Relaxed crystal structures

PdScTe3 (P4mm), relaxed in r2SCAN+rVV10:
{"group": "P4mm", "cell": {"a": 3.832, "c": 8.459}, "sites": [["Pd", "1a", 0, 0, 0], ["Sc", "1b", 0.5, 0.5, 0.477], ["Te", "1a", 0, 0, 0.3144], ["Te", "1a", 0, 0, 0.6795], ["Te", "1b", 0.5, 0.5, 0.0427]]}

PdScTe3 (P-31c), relaxed in r2SCAN+rVV10:
{"group": "P-31c", "cell": {"a": 7.079, "c": 12.632}, "sites": [["Sc", "2b", 0, 0, 0], ["Sc", "2c", "1/3", "2/3", 0.25], ["Pd", "4f", "1/3", "2/3", -0.0018], ["Te", "12i", 0.3435, 0.004, 0.1211]]}

PdScTe3 (C2/m), relaxed in r2SCAN+rVV10:
{"group": "C2/m", "cell": {"a": 7.078, "b": 12.275, "c": 18.172, "beta": 97.59}, "sites": [["Sc", "4g", 0, 0.3333, 0], ["Te", "4i", 0.6932, 0, 0.094], ["Te", "8j", 0.6963, 0.3347, 0.0929], ["Sc", "8j", 0.3923, 0.3336, 0.1848], ["Te", "4i", 0.0966, 0, 0.2789], ["Te", "8j", 0.0887, 0.3354, 0.2795], ["Pd", "4i", 0.4524, 0, 0.3594], ["Pd", "8j", 0.4524, 0.3333, 0.3592], ["Te", "4i", 0.8122, 0, 0.4376], ["Te", "8j", 0.8129, 0.3338, 0.4375]]}

PdScTe3 (Cmcm), relaxed in r2SCAN+rVV10:
{"group": "Cmcm", "cell": {"a": 4.003, "b": 15.373, "c": 9.333}, "sites": [["Sc", "4a", 0, 0, 0], ["Pd", "4c", 0, 0.5102, 0.25], ["Te", "4c", 0, 0.122, 0.25], ["Te", "8f", 0, 0.3679, 0.0908]]}

AgScTe3 (Cmcm), no spin, relaxed in r2SCAN+rVV10:
{"group": "Cmcm", "cell": {"a": 4.356, "b": 15.326, "c": 9.268}, "sites": [["Sc", "4a", 0, 0, 0], ["Ag", "4c", 0, 0.5258, 0.25], ["Te", "4c", 0, 0.1269, 0.25], ["Te", "8f", 0, 0.3724, 0.0917]]}

PdScTe3 (P63/mmc), relaxed in r2SCAN+rVV10:
{"group": "P6_3/mmc", "cell": {"a": 4.108, "c": 36.877}, "sites": [["Te", "2a", 0, 0, 0], ["Sc", "4f", "2/3", "1/3", 0.051], ["Te", "4f", "1/3", "2/3", 0.0933], ["Te", "4e", 0, 0, 0.1762], ["Pd", "4f", "2/3", "1/3", 0.2102], ["Te", "2c", "1/3", "2/3", 0.25]]}

PdScTe3 (C2/m), relaxed in r2SCAN+rVV10:
{"group": "C2/m", "cell": {"a": 7.048, "b": 13.235, "c": 6.28, "beta": 109.19}, "sites": [["Sc", "4g", 0, 0.3316, 0], ["Pd", "4f", 0.25, 0.25, 0.5], ["Te", "4i", 0.4081, 0, 0.2655], ["Te", "8j", 0.4281, 0.3451, 0.234]]}

PdScTe2Br (C2/m), no spin, relaxed in r2SCAN+rVV10:
{"group": "C2/m", "cell": {"a": 6.904, "b": 12.521, "c": 6.691, "beta": 107.88}, "sites": [["Sc", "4g", 0, 0.3413, 0], ["Pd", "4f", 0.25, 0.25, 0.5], ["Br", "4i", 0.4152, 0, 0.2263], ["Te", "8j", 0.4302, 0.3413, 0.2393]]}

Pd2Te3 (P63/mmc), no spin, relaxed in r2SCAN+rVV10:
{"group": "P6_3/mmc", "cell": {"a": 4.098, "c": 15.901}, "sites": [["Pd", "4e", 0, 0, 0.1574], ["Te", "2c", "1/3", "2/3", 0.25], ["Te", "4f", "2/3", "1/3", 0.0734]]}

Pd6Sc5Te18 (C2/m), no spin, relaxed in r2SCAN+rVV10:
{"group": "C2/m", "cell": {"a": 7.042, "b": 12.196, "c": 18.156, "beta": 97.53}, "sites": [["Sc", "4g", 0, 0.3361, 0], ["Sc", "2a", 0, 0, 0], ["Te", "4i", 0.7035, 0, 0.0966], ["Te", "8j", 0.6966, 0.3314, 0.0949], ["Sc", "4i", 0.3941, 0, 0.1854], ["Te", "4i", 0.0891, 0, 0.2797], ["Te", "8j", 0.0939, 0.3314, 0.2797], ["Pd", "4i", 0.4517, 0, 0.3573], ["Pd", "8j", 0.4517, 0.3334, 0.3574], ["Te", "4i", 0.8103, 0, 0.4342], ["Te", "8j", 0.8112, 0.3335, 0.4344]]}

PdScTe3 (Cm), relaxed in r2SCAN+rVV10:
{"group": "Cm", "cell": {"a": 7.099, "b": 12.294, "c": 48.543, "beta": 90.07}, "sites": [["Te", "2a", 0.3333, 0, 0], ["Te", "4b", 0.331, 0.3322, 0], ["Te", "2a", 0.6612, 0, 0.0677], ["Te", "4b", 0.6661, 0.3319, 0.0683], ["Te", "2a", -0.0016, 0, 0.1388], ["Te", "4b", -0.0017, 0.3333, 0.1382], ["Te", "2a", 0.3291, 0, 0.2071], ["Te", "4b", 0.3295, 0.3332, 0.2076], ["Te", "2a", 0.6633, 0, 0.2781], ["Te", "4b", 0.6632, 0.3333, 0.2775], ["Te", "2a", -0.0058, 0, 0.3463], ["Te", "4b", -0.0055, 0.3332, 0.3469], ["Te", "2a", 0.3302, 0, 0.4174], ["Te", "4b", 0.3273, 0.3326, 0.4168], ["Te", "2a", 0.663, 0, 0.486], ["Te", "4b", 0.6599, 0.3342, 0.4861], ["Te", "2a", 0.3386, 0, 0.5562], ["Te", "4b", 0.3229, 0.3281, 0.5562], ["Te", "2a", 0.6627, 0, 0.616], ["Te", "4b", 0.6615, 0.3337, 0.616], ["Te", "2a", 0.3311, 0, 0.6735], ["Te", "4b", 0.328, 0.3323, 0.6735], ["Te", "2a", 0.6615, 0, 0.7312], ["Te", "4b", 0.6635, 0.3326, 0.7312], ["Te", "2a", 0.3295, 0, 0.7799], ["Te", "4b", 0.3303, 0.3336, 0.7799], ["Te", "2a", 0.6634, 0, 0.8375], ["Te", "4b", 0.6641, 0.3331, 0.8375], ["Te", "2a", 0.3315, 0, 0.8957], ["Te", "4b", 0.3309, 0.3331, 0.8957], ["Te", "2a", 0.6652, 0, 0.9436], ["Te", "4b", 0.6641, 0.3337, 0.9436], ["Sc", "2a", -0.0016, 0, 0.0351], ["Sc", "2a", 0.3305, 0, 0.1035], ["Sc", "4b", 0.3318, 0.3356, 0.1034], ["Sc", "2a", 0.6634, 0, 0.1732], ["Sc", "2a", -0.0039, 0, 0.2426], ["Sc", "4b", -0.0036, 0.3355, 0.2426], ["Sc", "2a", 0.329, 0, 0.3124], ["Sc", "2a", 0.6615, 0, 0.3819], ["Sc", "4b", 0.6613, 0.3356, 0.3819], ["Sc", "2a", -0.0057, 0, 0.4507], ["Sc", "2a", -0.0054, 0, 0.5226], ["Sc", "4b", -0.0055, 0.3334, 0.5207], ["Pd", "2a", -0.0049, 0, 0.5845], ["Pd", "2a", -0.0045, 0, 0.6441], ["Pd", "4b", -0.0045, 0.3333, 0.6426], ["Pd", "2a", -0.0041, 0, 0.7038], ["Pd", "4b", -0.0041, 0.3333, 0.7037], ["Pd", "2a", -0.0031, 0, 0.8076], ["Pd", "4b", -0.0031, 0.3333, 0.8073], ["Pd", "2a", -0.0025, 0, 0.8682], ["Pd", "4b", -0.0025, 0.3333, 0.868], ["Pd", "2a", -0.0019, 0, 0.972], ["Pd", "4b", -0.0018, 0.3334, 0.9721]]}

PdScTe3 (Cm), relaxed in r2SCAN+rVV10:
{"group": "Cm", "cell": {"a": 7.093, "b": 12.288, "c": 45.753, "beta": 93.01}, "sites": [["Te", "2a", 0.3333, 0, 0], ["Te", "4b", 0.3192, 0.3291, 0.0007], ["Te", "2a", 0.6831, 0, 0.0749], ["Te", "4b", 0.6809, 0.3332, 0.075], ["Te", "2a", 0.0388, 0, 0.1477], ["Te", "4b", 0.0395, 0.3334, 0.1484], ["Te", "2a", 0.3982, 0, 0.2231], ["Te", "4b", 0.3975, 0.3331, 0.2226], ["Te", "2a", 0.7529, 0, 0.2957], ["Te", "4b", 0.7533, 0.3333, 0.2964], ["Te", "2a", 0.114, 0, 0.3712], ["Te", "4b", 0.1105, 0.3324, 0.3706], ["Te", "2a", 0.4705, 0, 0.444], ["Te", "4b", 0.4678, 0.3341, 0.444], ["Te", "2a", 0.171, 0, 0.5185], ["Te", "4b", 0.1555, 0.3282, 0.5185], ["Te", "2a", 0.5154, 0, 0.5817], ["Te", "4b", 0.5155, 0.3333, 0.5817], ["Te", "2a", 0.2052, 0, 0.6429], ["Te", "4b", 0.2017, 0.3322, 0.6429], ["Te", "2a", 0.5562, 0, 0.7042], ["Te", "4b", 0.5573, 0.333, 0.7042], ["Te", "2a", 0.2421, 0, 0.7563], ["Te", "4b", 0.2407, 0.3329, 0.7563], ["Te", "2a", 0.5892, 0, 0.816], ["Te", "4b", 0.5975, 0.3306, 0.816], ["Te", "2a", 0.288, 0, 0.878], ["Te", "4b", 0.2795, 0.3306, 0.8781], ["Te", "2a", 0.6352, 0, 0.9372], ["Te", "4b", 0.6356, 0.3331, 0.9372], ["Sc", "2a", 0.005, 0, 0.0371], ["Sc", "4b", 0.0019, 0.3341, 0.0377], ["Sc", "2a", 0.3611, 0, 0.1108], ["Sc", "2a", 0.7188, 0, 0.1853], ["Sc", "4b", 0.7182, 0.3354, 0.1853], ["Sc", "2a", 0.0755, 0, 0.259], ["Sc", "2a", 0.433, 0, 0.3333], ["Sc", "4b", 0.4321, 0.3356, 0.3333], ["Sc", "2a", 0.7895, 0, 0.4061], ["Sc", "2a", 0.8152, 0, 0.4827], ["Sc", "4b", 0.8145, 0.3333, 0.4807], ["Pd", "2a", 0.8376, 0, 0.5486], ["Pd", "2a", 0.859, 0, 0.6116], ["Pd", "4b", 0.8584, 0.3333, 0.61], ["Pd", "2a", 0.8805, 0, 0.6753], ["Pd", "4b", 0.8804, 0.3333, 0.6751], ["Pd", "2a", 0.9176, 0, 0.7851], ["Pd", "4b", 0.918, 0.3333, 0.7863], ["Pd", "2a", 0.9384, 0, 0.8463], ["Pd", "2a", 0.959, 0, 0.9076], ["Pd", "4b", 0.9588, 0.3333, 0.9077], ["Pd", "2a", 0.9798, 0, 0.9712]]}

PdScTe3 (R-3), relaxed in r2SCAN+rVV10:
{"group": "R-3", "cell": {"a": 7.212, "c": 17.833}, "sites": [["Pd", "6c", 0, 0, 0.3364], ["Sc", "6c", 0, 0, 0.1567], ["Te", "18f", 0.3126, -0.0186, 0.2513]]}

ScRhTe3 (P-31c), no spin, relaxed in r2SCAN+rVV10:
{"group": "P-31c", "cell": {"a": 7.016, "c": 12.802}, "sites": [["Sc", "2b", 0, 0, 0], ["Sc", "2c", "1/3", "2/3", 0.25], ["Rh", "4f", "1/3", "2/3", -0.0006], ["Te", "12i", 0.3527, 0.003, 0.1145]]}

ScRhTe3 (Cm), no spin, relaxed in r2SCAN+rVV10:
{"group": "Cm", "cell": {"a": 6.954, "b": 12.046, "c": 46.16, "beta": 92.94}, "sites": [["Te", "2a", 0.3333, 0, 0], ["Te", "4b", 0.3249, 0.3311, 0.0006], ["Te", "2a", 0.6889, 0, 0.0757], ["Te", "4b", 0.6844, 0.3318, 0.0758], ["Te", "2a", 0.0402, 0, 0.1485], ["Te", "4b", 0.045, 0.3321, 0.1492], ["Te", "2a", 0.4052, 0, 0.2247], ["Te", "4b", 0.401, 0.3319, 0.2242], ["Te", "2a", 0.7545, 0, 0.2972], ["Te", "4b", 0.7588, 0.332, 0.2979], ["Te", "2a", 0.1209, 0, 0.3735], ["Te", "4b", 0.1141, 0.3313, 0.3729], ["Te", "2a", 0.4728, 0, 0.4464], ["Te", "4b", 0.4735, 0.333, 0.4464], ["Te", "2a", 0.1753, 0, 0.5219], ["Te", "4b", 0.1608, 0.3285, 0.5219], ["Te", "2a", 0.5266, 0, 0.5834], ["Te", "4b", 0.5165, 0.3367, 0.5834], ["Te", "2a", 0.212, 0, 0.6434], ["Te", "4b", 0.2044, 0.3308, 0.6434], ["Te", "2a", 0.5606, 0, 0.7029], ["Te", "4b", 0.5606, 0.3333, 0.7029], ["Te", "2a", 0.2545, 0, 0.7609], ["Te", "4b", 0.243, 0.3295, 0.7609], ["Te", "2a", 0.6038, 0, 0.8178], ["Te", "4b", 0.5974, 0.3355, 0.8178], ["Te", "2a", 0.2974, 0, 0.8796], ["Te", "4b", 0.2817, 0.3281, 0.8797], ["Te", "2a", 0.6427, 0, 0.938], ["Te", "4b", 0.6388, 0.3343, 0.9381], ["Sc", "2a", 0.0096, 0, 0.0375], ["Sc", "4b", 0.0059, 0.3341, 0.0384], ["Sc", "2a", 0.3652, 0, 0.1121], ["Sc", "2a", 0.7229, 0, 0.1866], ["Sc", "4b", 0.7228, 0.3357, 0.1866], ["Sc", "2a", 0.08, 0, 0.2608], ["Sc", "2a", 0.4373, 0, 0.3353], ["Sc", "4b", 0.4366, 0.336, 0.3353], ["Sc", "2a", 0.7939, 0, 0.4087], ["Sc", "2a", 0.8199, 0, 0.4854], ["Sc", "4b", 0.8192, 0.3333, 0.4834], ["Rh", "2a", 0.8418, 0, 0.5501], ["Rh", "2a", 0.8636, 0, 0.6138], ["Rh", "4b", 0.8623, 0.3333, 0.6102], ["Rh", "2a", 0.8847, 0, 0.6757], ["Rh", "4b", 0.8841, 0.3333, 0.6741], ["Rh", "2a", 0.9224, 0, 0.7872], ["Rh", "4b", 0.9236, 0.3333, 0.7908], ["Rh", "2a", 0.9433, 0, 0.8486], ["Rh", "2a", 0.9639, 0, 0.9089], ["Rh", "4b", 0.9637, 0.3333, 0.9098], ["Rh", "2a", 0.9832, 0, 0.971]]}

PdScTe3 (R-3m), relaxed in r2SCAN+rVV10:
{"group": "R-3m", "cell": {"a": 4.11, "c": 219.259}, "sites": [["Pd", "6c", 0, 0, 0.0114], ["Pd", "6c", 0, 0, 0.0247], ["Pd", "6c", 0, 0, 0.038], ["Pd", "6c", 0, 0, 0.061], ["Sc", "6c", 0, 0, 0.0881], ["Sc", "6c", 0, 0, 0.1054], ["Sc", "6c", 0, 0, 0.1344], ["Sc", "6c", 0, 0, 0.1517], ["Te", "6c", 0, 0, 0.1746], ["Te", "6c", 0, 0, 0.206], ["Te", "6c", 0, 0, 0.2367], ["Te", "6c", 0, 0, 0.2663], ["Te", "6c", 0, 0, 0.2893], ["Te", "6c", 0, 0, 0.3154], ["Te", "6c", 0, 0, 0.3386], ["Te", "6c", 0, 0, 0.3647], ["Te", "6c", 0, 0, 0.3883], ["Te", "6c", 0, 0, 0.4143], ["Te", "6c", 0, 0, 0.4457], ["Te", "6c", 0, 0, 0.4764]]}

PdScTe3 (P-6m2), no spin, relaxed in r2SCAN+rVV10:
{"group": "P-6m2", "cell": {"a": 4.112, "c": 18.39}, "sites": [["Te", "1c", "1/3", "2/3", 0], ["Sc", "2g", 0, 0, 0.1025], ["Te", "2i", "2/3", "1/3", 0.1864], ["Te", "2h", "1/3", "2/3", 0.3521], ["Pd", "2g", 0, 0, 0.4202], ["Te", "1f", "2/3", "1/3", 0.5]]}

PdScTe3 (P3), no spin, relaxed in r2SCAN+rVV10:
{"group": "P3", "cell": {"a": 7.103, "c": 48.708}, "sites": [["Te", "3d", 0.3373, -0.0003, 0], ["Te", "3d", 0.6702, 0.0043, 0.0684], ["Te", "3d", 0.3367, -0.0009, 0.1386], ["Te", "3d", 0.6621, -0.0005, 0.2083], ["Te", "3d", 0.3328, 0.0041, 0.2784], ["Te", "3d", 0.6712, 0.0039, 0.348], ["Te", "3d", 0.3376, -0.0003, 0.4181], ["Te", "3d", 0.6654, -0.0015, 0.4877], ["Te", "3d", 0.3407, 0.0046, 0.5575], ["Te", "3d", 0.6678, 0.0001, 0.6175], ["Te", "3d", 0.3356, -0.0002, 0.6748], ["Te", "3d", 0.6654, 0.0001, 0.7322], ["Te", "3d", 0.3329, 0, 0.7808], ["Te", "3d", 0.6663, 0, 0.8381], ["Te", "3d", 0.3339, 0, 0.8961], ["Te", "3d", 0.6675, 0.0001, 0.9437], ["Sc", "1a", 0, 0, 0.0338], ["Sc", "1a", 0, 0, 0.1053], ["Sc", "1b", "1/3", "2/3", 0.1018], ["Sc", "1c", "2/3", "1/3", 0.1038], ["Sc", "1b", "1/3", "2/3", 0.1737], ["Sc", "1a", 0, 0, 0.2415], ["Sc", "1b", "1/3", "2/3", 0.2453], ["Sc", "1c", "2/3", "1/3", 0.2434], ["Sc", "1a", 0, 0, 0.3135], ["Sc", "1a", 0, 0, 0.3851], ["Sc", "1b", "1/3", "2/3", 0.3813], ["Sc", "1c", "2/3", "1/3", 0.3832], ["Sc", "1b", "1/3", "2/3", 0.4532], ["Sc", "1a", 0, 0, 0.5226], ["Sc", "1b", "1/3", "2/3", 0.5243], ["Sc", "1c", "2/3", "1/3", 0.5221], ["Pd", "1a", 0, 0, 0.5862], ["Pd", "1a", 0, 0, 0.6456], ["Pd", "1b", "1/3", "2/3", 0.644], ["Pd", "1c", "2/3", "1/3", 0.6441], ["Pd", "1a", 0, 0, 0.705], ["Pd", "1b", "1/3", "2/3", 0.7049], ["Pd", "1c", "2/3", "1/3", 0.7049], ["Pd", "1a", 0, 0, 0.8083], ["Pd", "1b", "1/3", "2/3", 0.8081], ["Pd", "1c", "2/3", "1/3", 0.8081], ["Pd", "1a", 0, 0, 0.8687], ["Pd", "1b", "1/3", "2/3", 0.8685], ["Pd", "1c", "2/3", "1/3", 0.8686], ["Pd", "1a", 0, 0, 0.9722], ["Pd", "1b", "1/3", "2/3", 0.972], ["Pd", "1c", "2/3", "1/3", 0.9721]]}
